Relaxed structures: CsMg4As3

In CsMg4As3, one As atom in 12 (8-fold site) was replaced by S or Ge. All runs used one cell of 32 atoms, in which the atoms and the lattice relaxed.

S substituting for As (8-fold site) in CsMg4As3 (P4/mmm), 1 in 12, spin-polarized, relaxed in r2SCAN (VASP):
{"group": "I4/mmm", "cell": {"a": 8.933, "c": 21.601}, "sites": [["As", "2b", 0, 0, 0.5], ["As", "4c", 0, 0.5, 0], ["As", "16m", 0.2489, 0.2489, 0.1392], ["Cs", "4d", 0, 0.5, 0.25], ["Cs", "4e", 0, 0, 0.2497], ["Mg", "16n", 0, 0.2496, 0.4222], ["Mg", "16n", 0, 0.2544, 0.0784], ["S", "2a", 0, 0, 0]]}

S substituting for As (8-fold site) in CsMg4As3 (P4/mmm), 1 in 12, spin-polarized, relaxed in PBEsol (GPAW):
{"group": "I4/mmm", "cell": {"a": 8.902, "c": 21.211}, "sites": [["As", "2b", 0, 0, 0.5], ["As", "4c", 0, 0.5, 0], ["As", "16m", 0.2487, 0.2487, 0.1433], ["Cs", "4d", 0, 0.5, 0.25], ["Cs", "4e", 0, 0, 0.2498], ["Mg", "16n", 0, 0.2499, 0.4208], ["Mg", "16n", 0, 0.2534, 0.0794], ["S", "2a", 0, 0, 0]]}

Ge substituting for As (8-fold site) in CsMg4As3 (P4/mmm), 1 in 12, relaxed in r2SCAN (VASP):
{"group": "I4/mmm", "cell": {"a": 8.944, "c": 21.609}, "sites": [["As", "2b", 0, 0, 0.5], ["As", "4c", 0, 0.5, 0], ["As", "16m", 0.2493, 0.2493, 0.3602], ["Cs", "4d", 0, 0.5, 0.25], ["Cs", "4e", 0, 0, 0.2486], ["Ge", "2a", 0, 0, 0], ["Mg", "16n", 0, 0.2478, 0.0767], ["Mg", "16n", 0, 0.2502, 0.4223]]}

Ge substituting for As (8-fold site) in CsMg4As3 (P4/mmm), 1 in 12, relaxed in PBEsol (GPAW):
{"group": "I4/mmm", "cell": {"a": 8.915, "c": 21.226}, "sites": [["As", "2b", 0, 0, 0.5], ["As", "4c", 0, 0.5, 0], ["As", "16m", 0.2494, 0.2494, 0.356], ["Cs", "4d", 0, 0.5, 0.25], ["Cs", "4e", 0, 0, 0.2486], ["Ge", "2a", 0, 0, 0], ["Mg", "16n", 0, 0.248, 0.0782], ["Mg", "16n", 0, 0.2502, 0.4208]]}
